Relaxed surfaces of PbCa3Se4 (I4/mmm)

Miller indices refer to the conventional cell with roughly a = 6.0 Å, c = 11.9 Å. A slab's termination, or an adsorbate's site, needn't be the most stable one. Unless it was free, the lattice is the bulk crystal's, which may come from another functional.

A (001) slab (9 Ca, 3 Pb and 12 Se atoms), relaxed in r2SCAN+rVV10 with the first 8 atoms held:
24
Lattice="5.9765 0 0 0 5.9765 0 0 0 30.0466" pbc="T T F"
Ca 0 0 13.492
Se 2.988 0 13.492
Se 0 2.988 13.492
Pb 2.988 2.988 13.492
Se 0 0 16.412
Ca 2.988 0 16.483
Ca 0 2.988 16.483
Se 2.988 2.988 16.555
Se 2.988 0 7.539
Se 0 2.988 7.539
Pb 0 0 7.608
Ca 2.988 2.988 7.593
Se 0 0 10.539
Ca 2.988 0 10.475
Ca 0 2.988 10.475
Se 2.988 2.988 10.461
Pb 0 0 19.547
Se 2.988 0 19.472
Se 0 2.988 19.472
Ca 2.988 2.988 19.499
Ca 2.988 0 22.359
Ca 0 2.988 22.359
Se 2.988 2.988 22.459
Se 0 0 22.609
